Relaxed structures from a DFT study of Cu substituting for Al at the (101)[010] symmetric tilt grain boundary in θ-CuAl2

They can include metastable forms and reference structures, such as a clean host or a free molecule. Learned potentials proposed many of the starting structures, and made any amorphous part.

A periodic cell (Al111Cu57), relaxed in r2SCAN with the first 28 atoms held:
168
Lattice="9.0021 -3.8423 0 6.0014 7.6847 0 0 0 26.5595" pbc="T T T"
Cu 6.043 -1.487 0
Al 4.078 0.1 0
Al 10.079 0.101 0
Al 1.006 0.968 0
Al 7.007 0.969 0
Cu 3.042 2.355 0
Cu 9.043 2.356 0
Al 7.079 3.943 0
Al 13.08 3.943 0
Al 4.006 4.811 0
Al 10.007 4.811 0
Cu 6.042 6.198 0
Al 8.067 -1.391 1.569
Al 5.066 2.451 1.569
Al 11.068 2.452 1.569
Al 8.067 6.294 1.569
Cu 8.968 -3.787 1.955
Cu 5.968 0.055 1.955
Cu 11.969 0.055 1.955
Cu 8.968 3.897 1.955
Cu 8.968 -3.787 24.604
Cu 5.968 0.055 24.604
Cu 11.969 0.055 24.604
Cu 8.968 3.897 24.604
Al 8.067 -1.391 24.991
Al 5.066 2.451 24.991
Al 11.068 2.452 24.991
Al 8.067 6.294 24.991
Al 2.099 1.588 2.371
Al 8.101 1.588 2.37
Al 5.1 5.43 2.37
Al 11.101 5.431 2.369
Al 3.967 0.08 3.512
Al 9.969 0.081 3.514
Al 6.969 3.921 3.511
Al 12.969 3.923 3.512
Cu 9 -2.252 3.817
Cu 6.001 1.589 3.816
Cu 12.002 1.589 3.817
Cu 9.001 5.43 3.817
Al 6.958 -0.758 4.181
Al 3.957 3.084 4.18
Al 9.957 3.083 4.18
Al 6.956 6.927 4.178
Al 2.044 1.589 5.371
Al 8.051 1.585 5.377
Al 5.047 5.43 5.371
Al 11.048 5.431 5.374
Cu 2.999 -0.76 5.706
Cu 9.005 -0.758 5.712
Cu 6.006 3.081 5.708
Cu 12.001 3.083 5.707
Al 8.051 -3.099 6.047
Al 5.055 0.737 6.044
Al 8.056 4.581 6.049
Al 11.052 0.742 6.052
Al 3.96 3.088 7.243
Al 6.958 6.932 7.241
Al 6.965 -0.754 7.252
Al 9.96 3.085 7.251
Cu 3.01 0.747 7.581
Cu 9.014 0.739 7.601
Cu 6.009 4.585 7.585
Cu 12.013 4.585 7.586
Al 3.966 -1.603 7.917
Al 9.97 -1.601 7.932
Al 6.97 2.239 7.921
Al 12.964 2.237 7.914
Al 8.067 -3.096 9.112
Al 5.062 0.736 9.095
Al 11.062 0.738 9.14
Al 8.054 4.582 9.114
Cu 6.021 -1.609 9.474
Cu 3.009 2.246 9.471
Cu 9.016 2.229 9.485
Cu 6.008 6.079 9.467
Al 2.026 -0.078 9.77
Al 8.103 -0.143 9.818
Al 5.04 3.742 9.783
Al 11.043 3.746 9.782
Al 3.899 -1.594 10.916
Al 6.916 2.222 10.917
Al 12.908 2.228 10.925
Al 10.013 -1.597 11.116
Cu 6.054 -0.082 11.324
Cu 9.04 3.773 11.331
Cu 6.036 7.603 11.323
Cu 3.058 3.774 11.361
Al 6.952 -2.48 11.714
Al 3.974 1.355 11.657
Al 6.935 5.213 11.718
Al 9.947 1.345 11.752
Cu 8.954 -2.404 13.285
Al 5.037 -1.014 13.283
Al 1.917 -0.122 13.303
Al 7.959 -0.139 13.295
Cu 5.984 1.447 13.285
Cu 11.965 1.459 13.285
Cu 2.38 2.388 13.283
Al 8.008 2.847 13.283
Al 14.011 2.838 13.283
Al 4.899 3.698 13.292
Al 10.935 3.715 13.294
Cu 8.972 5.317 13.286
Al 9.948 1.342 14.821
Al 6.949 -2.486 14.857
Al 3.97 1.348 14.91
Al 6.93 5.204 14.854
Cu 6.052 -0.081 15.247
Cu 3.056 3.774 15.211
Cu 9.036 3.773 15.24
Cu 6.031 7.601 15.25
Al 10.012 -1.595 15.448
Al 3.898 -1.59 15.649
Al 6.916 2.225 15.648
Al 12.907 2.23 15.639
Al 8.105 -0.145 16.744
Al 2.026 -0.079 16.791
Al 5.041 3.74 16.78
Al 11.043 3.745 16.78
Cu 6.02 -1.609 17.093
Cu 3.008 2.245 17.095
Cu 9.016 2.228 17.083
Cu 6.007 6.078 17.101
Al 11.058 0.736 17.429
Al 8.062 -3.098 17.457
Al 5.056 0.738 17.472
Al 8.048 4.58 17.455
Al 3.965 -1.602 18.649
Al 9.972 -1.601 18.636
Al 6.971 2.241 18.646
Al 12.964 2.238 18.654
Cu 3.007 0.746 18.981
Cu 9.011 0.738 18.964
Cu 6.005 4.584 18.979
Cu 12.01 4.584 18.978
Al 6.966 -0.755 19.315
Al 3.961 3.087 19.323
Al 9.961 3.084 19.315
Al 6.959 6.931 19.324
Al 8.048 -3.1 20.516
Al 5.047 0.741 20.519
Al 11.048 0.742 20.512
Al 8.05 4.582 20.514
Cu 2.999 -0.759 20.858
Cu 9.004 -0.757 20.854
Cu 6.005 3.082 20.857
Cu 12 3.084 20.858
Al 2.042 1.588 21.189
Al 8.049 1.586 21.185
Al 5.042 5.428 21.191
Al 11.046 5.43 21.188
Al 6.962 -0.756 22.381
Al 3.96 3.084 22.382
Al 9.96 3.084 22.384
Al 6.959 6.927 22.383
Cu 8.999 -2.253 22.745
Cu 6 1.588 22.745
Cu 12 1.587 22.745
Cu 9 5.43 22.745
Al 3.965 0.081 23.054
Al 9.966 0.08 23.053
Al 6.966 3.922 23.054
Al 12.967 3.921 23.055
Al 2.097 1.587 24.192
Al 8.101 1.586 24.192
Al 5.098 5.428 24.193
Al 11.102 5.427 24.194

A slab (Al111Cu57), relaxed in r2SCAN with the first 28 atoms held:
168
Lattice="9.0021 -3.8423 0 6.0014 7.6847 0 0 0 38.04" pbc="T T F"
Cu 5.957 0.001 16.125
Cu 11.958 0.001 16.125
Cu 8.958 3.843 16.125
Cu 14.96 3.843 16.125
Al 8.061 -1.443 16.526
Al 5.061 2.399 16.526
Al 11.062 2.399 16.526
Al 8.061 6.241 16.526
Cu 6.03 -1.553 18.077
Al 4.078 0.04 18.078
Al 10.079 0.041 18.078
Al 1.004 0.894 18.084
Al 7.005 0.895 18.084
Cu 3.03 2.289 18.077
Cu 9.031 2.29 18.077
Al 7.079 3.883 18.078
Al 13.08 3.883 18.078
Al 4.005 4.737 18.084
Al 10.006 4.737 18.084
Cu 6.03 6.132 18.077
Al 8.042 -1.456 19.645
Al 5.041 2.386 19.645
Al 11.043 2.386 19.645
Al 8.042 6.228 19.645
Cu 5.951 -0.002 20.035
Cu 11.953 -0.001 20.035
Cu 8.952 3.841 20.035
Cu 14.954 3.84 20.035
Al 7.316 -2.099 6.496
Al 4.314 1.743 6.496
Al 10.317 1.743 6.497
Al 7.315 5.585 6.496
Cu 5.97 -0.027 6.761
Cu 11.972 -0.027 6.76
Cu 8.971 3.815 6.761
Cu 14.973 3.815 6.761
Al 3.992 -1.57 7.144
Al 9.994 -1.569 7.143
Al 6.993 2.272 7.145
Al 12.995 2.273 7.144
Al 2.011 -0.08 8.303
Al 8.013 -0.081 8.303
Al 5.012 3.762 8.303
Al 11.013 3.762 8.304
Cu 5.998 -1.621 8.652
Cu 2.997 2.222 8.652
Cu 8.999 2.221 8.652
Cu 5.998 6.064 8.653
Al 8.017 -3.145 9.005
Al 5.015 0.697 9.005
Al 11.017 0.697 9.005
Al 8.016 4.539 9.005
Al 3.955 -1.644 10.178
Al 9.957 -1.644 10.178
Al 6.956 2.198 10.178
Al 12.958 2.199 10.178
Cu 2.98 0.69 10.528
Cu 8.981 0.69 10.528
Cu 5.981 4.533 10.528
Cu 11.982 4.533 10.528
Al 6.946 -0.804 10.854
Al 3.945 3.039 10.854
Al 9.947 3.039 10.854
Al 6.945 6.881 10.854
Al 8.028 -3.157 12.045
Al 5.026 0.686 12.044
Al 11.029 0.686 12.044
Al 8.028 4.528 12.044
Cu 2.983 -0.812 12.396
Cu 8.985 -0.812 12.396
Cu 5.984 3.03 12.395
Cu 11.985 3.03 12.396
Al 2.025 1.537 12.72
Al 8.026 1.537 12.72
Al 5.025 5.379 12.72
Al 11.027 5.38 12.72
Al 6.94 -0.814 13.909
Al 3.939 3.028 13.909
Al 9.941 3.028 13.909
Al 6.939 6.87 13.909
Cu 8.983 -2.309 14.27
Cu 5.981 1.533 14.269
Cu 11.983 1.532 14.269
Cu 8.982 5.375 14.27
Al 3.948 0.022 14.591
Al 9.95 0.021 14.591
Al 6.949 3.864 14.59
Al 12.951 3.862 14.59
Al 2.082 1.533 15.721
Al 8.083 1.533 15.719
Al 5.083 5.375 15.719
Al 11.085 5.375 15.719
Al 5.077 5.377 20.45
Al 11.081 5.375 20.45
Al 2.074 1.535 20.452
Al 8.083 1.531 20.45
Al 3.946 0.025 21.57
Al 9.946 0.027 21.582
Al 6.944 3.87 21.569
Al 12.948 3.871 21.579
Cu 8.98 -2.311 21.902
Cu 5.982 1.532 21.889
Cu 11.983 1.534 21.897
Cu 8.982 5.373 21.892
Al 3.94 3.028 22.249
Al 6.944 6.873 22.248
Al 6.943 -0.813 22.251
Al 9.944 3.028 22.25
Al 2.034 1.53 23.435
Al 8.039 1.528 23.43
Al 5.035 5.375 23.429
Al 11.039 5.374 23.435
Cu 2.988 -0.818 23.767
Cu 8.989 -0.821 23.789
Cu 5.99 3.025 23.766
Cu 11.991 3.031 23.781
Al 8.044 -3.161 24.137
Al 5.037 0.677 24.11
Al 11.03 0.688 24.121
Al 8.036 4.524 24.116
Al 6.942 -0.804 25.32
Al 3.949 3.027 25.288
Al 9.944 3.032 25.309
Al 6.958 6.861 25.316
Cu 2.987 0.678 25.629
Cu 8.978 0.683 25.644
Cu 5.982 4.527 25.627
Cu 11.995 4.532 25.646
Al 3.945 -1.659 25.981
Al 9.959 -1.665 26.005
Al 6.945 2.182 25.976
Al 12.944 2.184 25.988
Al 8.043 -3.14 27.203
Al 5.034 0.687 27.158
Al 11.016 0.678 27.163
Al 8.025 4.538 27.157
Cu 5.987 -1.655 27.509
Cu 3.026 2.191 27.47
Cu 8.979 2.181 27.499
Cu 5.983 6.018 27.498
Al 5.038 3.674 27.833
Al 11 3.698 27.843
Al 8.067 -0.197 27.895
Al 1.971 -0.101 27.862
Cu 9.9 -1.734 28.823
Al 3.927 -1.636 29.02
Al 6.968 2.16 29.035
Al 12.923 2.163 28.985
Cu 2.972 3.698 29.318
Cu 5.956 -0.135 29.369
Cu 8.956 3.715 29.36
Cu 5.921 7.509 29.391
Al 6.91 -2.461 29.732
Al 3.943 1.408 29.698
Al 9.906 1.361 29.708
Al 6.949 5.252 29.718
Al 1.941 -0.03 30.84
Al 7.957 -0.139 30.885
Al 10.93 3.712 30.874
Al 4.967 3.759 30.86
Cu 8.898 -2.443 31.236
Cu 11.936 1.393 31.209
Al 10.65 -0.823 31.287
Cu 5.997 1.459 31.256
Cu 8.989 5.318 31.253
Al 4.614 -0.574 31.529
Al 13.585 3.16 31.509
Al 7.638 3.252 31.525

A slab (Al111Cu57), relaxed in r2SCAN with the first 28 atoms held:
168
Lattice="9.0021 -3.8423 0 6.0014 7.6847 0 0 0 38.04" pbc="T T F"
Cu 5.957 0.001 16.125
Cu 11.958 0.001 16.125
Cu 8.958 3.843 16.125
Cu 14.96 3.843 16.125
Al 8.061 -1.443 16.526
Al 5.061 2.399 16.526
Al 11.062 2.399 16.526
Al 8.061 6.241 16.526
Cu 6.03 -1.553 18.077
Al 4.078 0.04 18.078
Al 10.079 0.041 18.078
Al 1.004 0.894 18.084
Al 7.005 0.895 18.084
Cu 3.03 2.289 18.077
Cu 9.031 2.29 18.077
Al 7.079 3.883 18.078
Al 13.08 3.883 18.078
Al 4.005 4.737 18.084
Al 10.006 4.737 18.084
Cu 6.03 6.132 18.077
Al 8.042 -1.456 19.645
Al 5.041 2.386 19.645
Al 11.043 2.386 19.645
Al 8.042 6.228 19.645
Cu 5.951 -0.002 20.035
Cu 11.953 -0.001 20.035
Cu 8.952 3.841 20.035
Cu 14.954 3.84 20.035
Al 7.313 -2.096 6.497
Al 4.313 1.746 6.498
Al 10.315 1.747 6.498
Al 7.314 5.589 6.498
Cu 5.969 -0.024 6.761
Cu 11.97 -0.023 6.762
Cu 8.97 3.819 6.762
Cu 14.971 3.819 6.762
Al 3.991 -1.566 7.145
Al 9.993 -1.566 7.144
Al 6.992 2.276 7.145
Al 12.993 2.277 7.145
Al 2.01 -0.077 8.304
Al 8.011 -0.077 8.304
Al 5.01 3.766 8.304
Al 11.012 3.766 8.304
Cu 5.996 -1.617 8.654
Cu 2.996 2.225 8.654
Cu 8.997 2.225 8.653
Cu 5.997 6.067 8.654
Al 8.014 -3.142 9.006
Al 5.014 0.7 9.006
Al 11.015 0.7 9.006
Al 8.014 4.543 9.006
Al 3.954 -1.641 10.179
Al 9.956 -1.641 10.179
Al 6.955 2.201 10.179
Al 12.956 2.201 10.179
Cu 2.979 0.693 10.529
Cu 8.98 0.693 10.529
Cu 5.979 4.535 10.529
Cu 11.98 4.535 10.529
Al 6.944 -0.801 10.855
Al 3.943 3.041 10.855
Al 9.945 3.041 10.855
Al 6.944 6.884 10.855
Al 8.026 -3.154 12.045
Al 5.026 0.688 12.045
Al 11.027 0.688 12.045
Al 8.027 4.53 12.045
Cu 2.982 -0.81 12.396
Cu 8.984 -0.81 12.396
Cu 5.983 3.032 12.396
Cu 11.984 3.032 12.396
Al 2.024 1.539 12.72
Al 8.025 1.539 12.72
Al 5.024 5.381 12.72
Al 11.025 5.382 12.72
Al 6.939 -0.813 13.909
Al 3.938 3.029 13.909
Al 9.94 3.029 13.909
Al 6.939 6.871 13.909
Cu 8.982 -2.309 14.27
Cu 5.981 1.534 14.27
Cu 11.983 1.534 14.27
Cu 8.982 5.376 14.27
Al 3.948 0.021 14.591
Al 9.95 0.021 14.591
Al 6.949 3.864 14.591
Al 12.951 3.864 14.591
Al 2.082 1.533 15.72
Al 8.083 1.533 15.72
Al 5.082 5.375 15.72
Al 11.083 5.376 15.719
Al 2.079 1.534 20.449
Al 8.082 1.533 20.45
Al 11.082 5.375 20.449
Al 5.081 5.375 20.45
Al 3.946 0.029 21.573
Al 9.95 0.027 21.577
Al 6.948 3.871 21.576
Al 12.948 3.871 21.578
Cu 8.985 -2.309 21.895
Cu 5.984 1.533 21.893
Cu 11.985 1.533 21.894
Cu 8.986 5.376 21.895
Al 6.945 -0.813 22.249
Al 6.947 6.874 22.249
Al 3.944 3.032 22.25
Al 9.948 3.031 22.252
Al 2.04 1.532 23.431
Al 8.04 1.532 23.429
Al 5.038 5.375 23.434
Al 11.043 5.371 23.434
Cu 2.995 -0.812 23.773
Cu 8.993 -0.816 23.776
Cu 5.991 3.028 23.773
Cu 11.998 3.027 23.776
Al 8.044 -3.162 24.123
Al 5.044 0.684 24.118
Al 11.045 0.683 24.124
Al 8.038 4.53 24.119
Al 6.955 -0.814 25.308
Al 3.954 3.036 25.31
Al 9.954 3.033 25.302
Al 6.96 6.878 25.313
Cu 3.001 0.69 25.634
Cu 9.002 0.691 25.632
Cu 5.989 4.539 25.632
Cu 11.999 4.521 25.646
Al 3.966 -1.655 25.983
Al 9.974 -1.645 25.988
Al 6.955 2.19 25.979
Al 12.944 2.17 26
Al 8.056 -3.149 27.168
Al 5.05 0.686 27.171
Al 11.022 0.695 27.232
Al 8.041 4.546 27.151
Cu 6.016 -1.67 27.51
Cu 3.023 2.18 27.508
Cu 8.99 2.197 27.484
Cu 6.01 6.031 27.51
Al 2.048 -0.162 27.845
Al 8.053 -0.147 27.83
Al 5.047 3.692 27.843
Al 11.032 3.65 27.853
Al 3.992 -1.666 29.029
Al 10.001 -1.627 29.006
Al 6.983 2.185 29.002
Al 12.992 2.172 29.045
Cu 8.989 3.712 29.333
Cu 6.012 -0.138 29.37
Cu 3.054 3.691 29.39
Cu 6.006 7.569 29.373
Cu 10.085 1.41 29.649
Al 6.97 -2.422 29.741
Al 3.999 1.4 29.737
Al 6.993 5.242 29.737
Al 8.104 0.034 30.755
Al 10.98 3.642 30.821
Al 2.013 -0.09 30.87
Al 5.053 3.724 30.898
Cu 9.048 -2.33 31.232
Cu 9.053 5.27 31.249
Cu 6.062 1.442 31.253
Cu 12.107 1.446 31.276
Al 4.667 -0.594 31.527
Al 10.676 -0.518 31.463
Al 7.79 3.144 31.498
Al 13.675 3.289 31.527

A slab (Al111Cu57), relaxed in r2SCAN with the first 28 atoms held:
168
Lattice="9.0021 -3.8423 0 6.0014 7.6847 0 0 0 38.04" pbc="T T F"
Cu 5.957 0.001 16.125
Cu 11.958 0.001 16.125
Cu 8.958 3.843 16.125
Cu 14.96 3.843 16.125
Al 8.061 -1.443 16.526
Al 5.061 2.399 16.526
Al 11.062 2.399 16.526
Al 8.061 6.241 16.526
Cu 6.03 -1.553 18.077
Al 4.078 0.04 18.078
Al 10.079 0.041 18.078
Al 1.004 0.894 18.084
Al 7.005 0.895 18.084
Cu 3.03 2.289 18.077
Cu 9.031 2.29 18.077
Al 7.079 3.883 18.078
Al 13.08 3.883 18.078
Al 4.005 4.737 18.084
Al 10.006 4.737 18.084
Cu 6.03 6.132 18.077
Al 8.042 -1.456 19.645
Al 5.041 2.386 19.645
Al 11.043 2.386 19.645
Al 8.042 6.228 19.645
Cu 5.951 -0.002 20.035
Cu 11.953 -0.001 20.035
Cu 8.952 3.841 20.035
Cu 14.954 3.84 20.035
Al 7.315 -2.099 6.496
Al 4.313 1.742 6.496
Al 10.318 1.746 6.496
Al 7.314 5.585 6.495
Cu 5.971 -0.026 6.761
Cu 11.972 -0.026 6.76
Cu 8.971 3.817 6.76
Cu 14.973 3.816 6.76
Al 3.992 -1.569 7.144
Al 9.995 -1.569 7.143
Al 6.992 2.273 7.144
Al 12.995 2.275 7.143
Al 2.011 -0.079 8.303
Al 8.013 -0.08 8.303
Al 5.011 3.763 8.302
Al 11.013 3.763 8.303
Cu 5.998 -1.621 8.652
Cu 2.997 2.222 8.652
Cu 8.999 2.222 8.651
Cu 5.998 6.064 8.652
Al 8.017 -3.144 9.005
Al 5.015 0.698 9.005
Al 11.018 0.699 9.005
Al 8.016 4.54 9.004
Al 3.955 -1.644 10.178
Al 9.958 -1.643 10.178
Al 6.956 2.198 10.177
Al 12.958 2.199 10.178
Cu 2.98 0.69 10.527
Cu 8.982 0.691 10.527
Cu 5.981 4.533 10.527
Cu 11.982 4.533 10.528
Al 6.946 -0.803 10.854
Al 3.945 3.039 10.853
Al 9.947 3.039 10.853
Al 6.945 6.881 10.854
Al 8.028 -3.156 12.044
Al 5.027 0.686 12.044
Al 11.03 0.686 12.044
Al 8.028 4.529 12.043
Cu 2.983 -0.812 12.395
Cu 8.985 -0.812 12.395
Cu 5.984 3.03 12.395
Cu 11.985 3.03 12.396
Al 2.026 1.538 12.72
Al 8.027 1.537 12.719
Al 5.026 5.379 12.719
Al 11.027 5.379 12.72
Al 6.941 -0.814 13.909
Al 3.939 3.028 13.909
Al 9.942 3.029 13.909
Al 6.94 6.871 13.908
Cu 8.983 -2.31 14.269
Cu 5.982 1.532 14.27
Cu 11.984 1.533 14.269
Cu 8.983 5.375 14.269
Al 3.948 0.021 14.59
Al 9.951 0.02 14.59
Al 6.95 3.863 14.59
Al 12.951 3.863 14.591
Al 2.083 1.532 15.72
Al 8.085 1.532 15.719
Al 5.083 5.375 15.719
Al 11.084 5.375 15.72
Al 11.079 5.377 20.45
Al 2.077 1.535 20.452
Al 8.083 1.533 20.451
Al 5.077 5.375 20.45
Al 3.946 0.029 21.577
Al 9.948 0.028 21.58
Al 6.946 3.871 21.575
Al 12.946 3.872 21.574
Cu 8.981 -2.306 21.896
Cu 5.981 1.535 21.891
Cu 11.981 1.534 21.896
Cu 8.981 5.378 21.894
Al 3.94 3.032 22.247
Al 6.944 -0.81 22.251
Al 9.942 3.032 22.252
Al 6.943 6.877 22.251
Al 2.033 1.537 23.438
Al 8.036 1.533 23.437
Al 5.031 5.374 23.431
Al 11.034 5.382 23.432
Cu 2.985 -0.809 23.776
Cu 8.987 -0.812 23.784
Cu 5.986 3.026 23.772
Cu 11.988 3.032 23.775
Al 8.033 -3.155 24.121
Al 5.029 0.69 24.117
Al 11.037 0.686 24.124
Al 8.032 4.528 24.115
Al 6.942 -0.799 25.311
Al 3.946 3.03 25.316
Al 9.944 3.036 25.307
Al 6.951 6.872 25.298
Cu 2.988 0.696 25.646
Cu 5.984 4.525 25.631
Cu 11.984 4.539 25.634
Cu 8.992 0.686 25.654
Al 9.957 -1.654 25.994
Al 3.952 -1.646 25.986
Al 6.949 2.185 25.986
Al 12.946 2.184 25.978
Al 8.032 -3.15 27.159
Al 5.035 0.703 27.18
Al 11.047 0.693 27.178
Al 8.036 4.534 27.157
Cu 5.998 -1.643 27.505
Cu 3 2.184 27.532
Cu 8.998 2.188 27.507
Cu 6.005 6.023 27.48
Al 2.029 -0.169 27.841
Al 11.02 3.708 27.846
Al 8.051 -0.17 27.878
Al 5.038 3.681 27.851
Al 3.968 -1.642 29.039
Al 6.981 2.183 29.049
Al 12.969 2.199 28.968
Al 9.991 -1.694 29.07
Cu 5.973 7.538 29.346
Cu 5.988 -0.119 29.378
Cu 3.008 3.728 29.385
Cu 8.979 3.729 29.365
Al 6.948 -2.449 29.708
Al 9.962 1.443 29.717
Al 6.97 5.249 29.713
Al 3.95 1.427 29.78
Al 1.968 -0.092 30.877
Al 5.002 3.784 30.874
Al 10.97 3.783 30.906
Al 7.93 -0.113 30.991
Cu 8.938 -2.424 31.25
Cu 10.365 -0.458 31.199
Cu 12.002 1.5 31.194
Cu 6.009 1.473 31.283
Cu 9.01 5.312 31.273
Al 4.679 -0.611 31.535
Al 7.676 3.246 31.538
Al 13.677 3.194 31.512

A slab (Al111Cu57), relaxed in r2SCAN with the first 28 atoms held:
168
Lattice="9.0021 -3.8423 0 6.0014 7.6847 0 0 0 38.04" pbc="T T F"
Cu 5.957 0.001 16.125
Cu 11.958 0.001 16.125
Cu 8.958 3.843 16.125
Cu 14.96 3.843 16.125
Al 8.061 -1.443 16.526
Al 5.061 2.399 16.526
Al 11.062 2.399 16.526
Al 8.061 6.241 16.526
Cu 6.03 -1.553 18.077
Al 4.078 0.04 18.078
Al 10.079 0.041 18.078
Al 1.004 0.894 18.084
Al 7.005 0.895 18.084
Cu 3.03 2.289 18.077
Cu 9.031 2.29 18.077
Al 7.079 3.883 18.078
Al 13.08 3.883 18.078
Al 4.005 4.737 18.084
Al 10.006 4.737 18.084
Cu 6.03 6.132 18.077
Al 8.042 -1.456 19.645
Al 5.041 2.386 19.645
Al 11.043 2.386 19.645
Al 8.042 6.228 19.645
Cu 5.951 -0.002 20.035
Cu 11.953 -0.001 20.035
Cu 8.952 3.841 20.035
Cu 14.954 3.84 20.035
Cu 8.54 0.421 6.335
Al 7.432 -1.959 6.424
Al 10.501 1.888 6.415
Al 4.273 1.715 6.489
Al 7.329 5.632 6.472
Cu 8.981 -3.828 6.748
Cu 6.008 0.002 6.707
Cu 3.023 3.834 6.741
Cu 8.965 3.835 6.741
Al 4.007 -1.532 7.107
Al 10.03 -1.532 7.1
Al 6.967 2.287 7.135
Al 13.06 2.279 7.109
Al 2.02 -0.06 8.281
Al 5.02 3.765 8.306
Al 10.998 3.773 8.302
Al 7.943 -0.144 8.547
Cu 5.981 -1.627 8.62
Cu 2.988 2.244 8.642
Cu 9.013 2.188 8.614
Cu 6.012 6.084 8.64
Al 8.016 -3.117 8.965
Al 5.016 0.707 8.982
Al 11.038 0.719 8.998
Al 8.008 4.522 8.977
Al 3.951 -1.647 10.161
Al 9.96 -1.634 10.18
Al 6.962 2.195 10.175
Al 12.974 2.204 10.17
Cu 2.979 0.695 10.513
Cu 5.995 4.54 10.518
Cu 11.989 4.531 10.509
Cu 9.002 0.712 10.568
Al 3.95 3.05 10.842
Al 9.954 3.037 10.841
Al 6.948 6.89 10.844
Al 6.906 -0.825 10.938
Al 8.037 -3.162 12.045
Al 5.014 0.703 12.043
Al 8.035 4.528 12.031
Al 11.041 0.685 12.056
Cu 2.986 -0.813 12.383
Cu 8.991 -0.815 12.408
Cu 5.987 3.033 12.39
Cu 11.99 3.032 12.387
Al 2.027 1.531 12.721
Al 8.025 1.54 12.734
Al 5.031 5.38 12.715
Al 11.028 5.377 12.714
Al 6.941 -0.82 13.921
Al 3.941 3.031 13.905
Al 9.947 3.031 13.91
Al 6.945 6.871 13.908
Cu 8.989 -2.312 14.275
Cu 5.981 1.535 14.271
Cu 11.989 1.536 14.269
Cu 8.985 5.375 14.264
Al 3.953 0.018 14.581
Al 9.955 0.023 14.598
Al 6.953 3.865 14.586
Al 12.953 3.868 14.585
Al 2.088 1.529 15.721
Al 8.085 1.534 15.72
Al 5.084 5.376 15.719
Al 11.084 5.374 15.721
Al 2.077 1.535 20.449
Al 8.083 1.533 20.449
Al 5.077 5.375 20.448
Al 11.08 5.377 20.448
Al 3.945 0.032 21.577
Al 9.947 0.026 21.576
Al 6.945 3.872 21.57
Al 12.945 3.872 21.569
Cu 8.981 -2.306 21.892
Cu 5.983 1.533 21.892
Cu 11.981 1.533 21.893
Cu 8.981 5.379 21.891
Al 6.945 -0.811 22.248
Al 3.941 3.029 22.245
Al 9.944 3.034 22.248
Al 6.944 6.879 22.251
Al 2.032 1.54 23.435
Al 8.039 1.532 23.434
Al 5.033 5.374 23.421
Al 11.034 5.382 23.426
Cu 2.987 -0.807 23.775
Cu 8.986 -0.813 23.78
Cu 5.99 3.025 23.767
Cu 11.987 3.032 23.767
Al 8.03 -3.154 24.116
Al 5.029 0.692 24.12
Al 11.035 0.686 24.121
Al 8.036 4.528 24.112
Al 6.943 -0.805 25.309
Al 3.944 3.033 25.311
Al 9.946 3.031 25.304
Al 6.953 6.874 25.283
Cu 2.986 0.704 25.646
Cu 5.986 4.526 25.62
Cu 11.98 4.536 25.625
Cu 8.988 0.681 25.653
Al 9.953 -1.654 25.993
Al 3.949 -1.648 25.98
Al 6.947 2.181 25.987
Al 12.951 2.185 25.966
Al 8.032 -3.147 27.155
Al 5.023 0.702 27.179
Al 11.051 0.692 27.171
Al 8.039 4.526 27.152
Cu 5.995 -1.651 27.498
Cu 2.986 2.194 27.534
Cu 9.01 2.173 27.509
Cu 6.02 6.032 27.461
Al 2.018 -0.143 27.83
Al 5.047 3.688 27.826
Al 11.03 3.694 27.84
Al 8.069 -0.196 27.881
Al 12.992 2.214 28.943
Al 3.955 -1.651 29.018
Al 6.981 2.171 29.023
Al 10.042 -1.613 29.229
Cu 8.995 3.705 29.348
Cu 5.987 7.552 29.332
Cu 5.969 -0.125 29.358
Cu 3.026 3.742 29.369
Al 6.938 -2.469 29.712
Al 9.975 1.349 29.75
Al 6.993 5.245 29.693
Al 3.933 1.427 29.787
Al 5.048 3.766 30.82
Al 1.971 -0.129 30.86
Al 7.991 -0.139 30.881
Al 10.976 3.746 30.907
Cu 12.067 1.52 31.147
Cu 8.912 -2.432 31.252
Cu 6.03 1.443 31.259
Cu 9.023 5.283 31.258
Al 4.688 -0.639 31.523
Al 7.715 3.198 31.511
Al 13.754 3.156 31.53
